Relaxed surfaces of XeF2 (I4/mmm)

Miller indices refer to the conventional cell with roughly a = 4.2 Å, c = 6.9 Å. A slab's termination, or an adsorbate's site, needn't be the most stable one. Unless it was free, the lattice is the bulk crystal's, which may come from another functional.

A (110) slab (10 F and 5 Xe atoms), relaxed in r2SCAN+rVV10:
15
Lattice="4.5777 0 0 -0.8207 4.5035 0 0 0 26.0296" pbc="T T F"
F 3.034 1.288 7.148
F 0.723 3.215 7.148
Xe 0 0 7.16
F 3.425 0.962 10.081
Xe 1.878 2.252 10.083
F 0.332 3.542 10.081
Xe 0 0 13.015
F 3.031 1.29 13.015
F 0.726 3.213 13.015
F 3.425 0.962 15.949
Xe 1.878 2.252 15.946
F 0.332 3.542 15.949
Xe 0 0 18.87
F 3.034 1.288 18.882
F 0.723 3.215 18.882

A (211) slab (18 F and 9 Xe atoms), relaxed in r2SCAN+rVV10:
27
Lattice="4.5777 0 0 -1.0578 7.3642 0 0 0 29.6734" pbc="T T F"
F 3.812 2.986 7.145
Xe 0.78 4.157 7.665
F 2.343 5.318 8.161
F 0.117 7.062 8.954
Xe 2.725 0.881 9.442
F 4.265 2.082 9.936
F 1.974 3.845 10.727
Xe 3.521 5.023 11.252
F 0.49 6.2 11.775
F 3.855 0.611 12.52
Xe 0.825 1.793 13.038
F 2.37 2.974 13.553
F 0.097 4.738 14.334
Xe 1.641 5.927 14.837
F 3.186 7.116 15.339
F 1.971 1.515 16.12
Xe 3.516 2.697 16.636
F 0.486 3.878 17.153
F 2.793 5.653 17.898
Xe -0.238 6.83 18.421
F 2.367 0.644 18.946
F 0.075 2.407 19.737
Xe 1.616 3.608 20.231
F 3.166 4.792 20.719
F 0.94 6.535 21.512
Xe 3.56 0.332 22.008
F 0.528 1.503 22.529

A (101) slab (8 F and 4 Xe atoms), relaxed in r2SCAN+rVV10:
12
Lattice="4.147 0 0 -2.0735 4.0811 0 0 0 27.0619" pbc="T T F"
F 2.074 0.219 7.167
Xe 2.074 1.956 8.165
F 2.074 3.702 9.174
F 0 2.208 10.72
Xe 0 3.943 11.742
F 2.074 1.596 12.766
F 0 0.112 14.296
Xe 0 1.847 15.32
F 0 3.581 16.342
F 2.074 2.087 17.888
Xe 2.074 3.833 18.897
F 0 1.49 19.895

A (100) slab (28 F and 14 Xe atoms), relaxed in r2SCAN+rVV10:
42
Lattice="8.1622 0 0 3.9482 7.1438 0 0 0 28.8147" pbc="T T F"
Xe 0 0 7.198
F 1.729 1.019 7.167
F 10.381 6.125 7.167
Xe 4.081 0 9.224
F 5.825 0.999 9.218
F 8.418 2.529 9.216
Xe 1.974 3.572 9.222
F 3.692 4.614 9.216
F 6.285 6.145 9.218
Xe 6.055 3.572 11.247
Xe 0 0 11.313
F 1.735 1.024 11.309
F 4.319 2.549 11.26
F 7.791 4.595 11.26
F 10.376 6.12 11.309
Xe 4.081 0 13.376
F 5.814 1.026 13.372
F 8.4 2.552 13.369
Xe 1.974 3.572 13.369
F 3.71 4.591 13.369
F 6.297 6.117 13.372
Xe 0 0 15.446
F 1.736 1.019 15.446
F 4.323 2.545 15.442
Xe 6.055 3.572 15.438
F 7.788 4.598 15.442
F 10.374 6.124 15.446
F 8.402 2.548 17.506
Xe 1.974 3.572 17.502
F 3.709 4.596 17.506
Xe 4.081 0 17.567
F 5.817 1.023 17.554
F 6.293 6.121 17.554
Xe 0 0 19.593
F 1.718 1.042 19.599
F 4.311 2.573 19.597
Xe 6.055 3.572 19.591
F 7.799 4.571 19.597
F 10.392 6.101 19.599
F 8.407 2.553 21.647
Xe 1.974 3.572 21.617
F 3.703 4.591 21.647

A (310) slab (40 F and 20 Xe atoms), relaxed in r2SCAN+rVV10:
60
Lattice="7.0302 0 0 0 13.1141 0 0 0 27.4141" pbc="T T F"
F 2.004 0.09 7.149
F 5.026 0.09 7.149
Xe 0 0.109 7.172
F 1.504 2.657 8.465
Xe 3.515 2.651 8.474
F 5.526 2.657 8.465
Xe 0 9.202 8.496
F 2.003 9.192 8.469
F 5.027 9.192 8.469
F 1.499 11.808 9.726
Xe 3.515 11.802 9.712
F 5.531 11.808 9.726
Xe 0 5.216 9.797
F 2.009 5.232 9.785
F 5.021 5.232 9.785
Xe 3.515 7.858 11.038
Xe 0 1.305 11.093
F 2.013 1.308 11.088
F 5.017 1.308 11.088
F 1.5 7.861 11.052
F 5.53 7.861 11.052
F 1.501 3.935 12.402
Xe 3.515 3.937 12.402
F 5.529 3.935 12.402
Xe 0 10.494 12.397
F 2.013 10.492 12.391
F 5.017 10.492 12.391
Xe 0 6.568 13.71
F 2.013 6.566 13.707
F 5.017 6.566 13.707
F 1.502 13.105 13.707
Xe 3.515 13.103 13.704
F 5.528 13.105 13.707
Xe 0 2.62 15.012
F 2.014 2.622 15.013
F 5.016 2.622 15.013
F 1.502 9.179 15.023
Xe 3.515 9.177 15.017
F 5.528 9.179 15.023
F 1.502 5.249 16.326
F 5.528 5.249 16.326
Xe 3.515 5.252 16.321
Xe 0 11.813 16.376
F 2.015 11.81 16.362
F 5.015 11.81 16.362
F 1.506 1.325 17.63
Xe 3.515 1.341 17.617
F 5.524 1.325 17.63
Xe 0 7.87 17.702
F 2.016 7.863 17.688
F 5.014 7.863 17.688
Xe 0 3.906 18.94
F 2.011 3.9 18.949
F 5.019 3.9 18.949
F 1.512 10.479 18.945
Xe 3.515 10.469 18.918
F 5.518 10.479 18.945
Xe 3.515 6.448 20.243
F 1.511 6.467 20.265
F 5.519 6.467 20.265

A (111) slab (20 F and 10 Xe atoms), relaxed in r2SCAN+rVV10:
30
Lattice="5.8648 0 0 -2.9324 7.6173 0 0 0 28.0293" pbc="T T F"
F 0 4.652 7.13
Xe 0 6.492 7.912
F 0 0.259 8.465
F 2.932 0.729 8.687
Xe 0 2.126 9.224
F 2.932 3.498 9.885
F 0 3.984 10.002
Xe 2.932 5.352 10.652
F 0 6.746 11.2
F 2.932 7.223 11.401
Xe 2.932 0.987 11.977
F 0 2.372 12.555
F 2.932 2.842 12.76
Xe 0 4.227 13.334
F 2.932 5.62 13.918
F 0 6.085 14.111
Xe 2.932 7.478 14.695
F 2.932 1.246 15.269
F 0 1.716 15.475
Xe 2.932 3.101 16.053
F 0 4.483 16.628
F 2.932 4.96 16.83
Xe 0 6.353 17.377
F 0 0.104 18.027
F 2.932 0.59 18.144
Xe 0 1.962 18.805
F 2.932 3.359 19.342
F 0 3.829 19.564
Xe 2.932 5.213 20.117
F 2.932 7.054 20.9
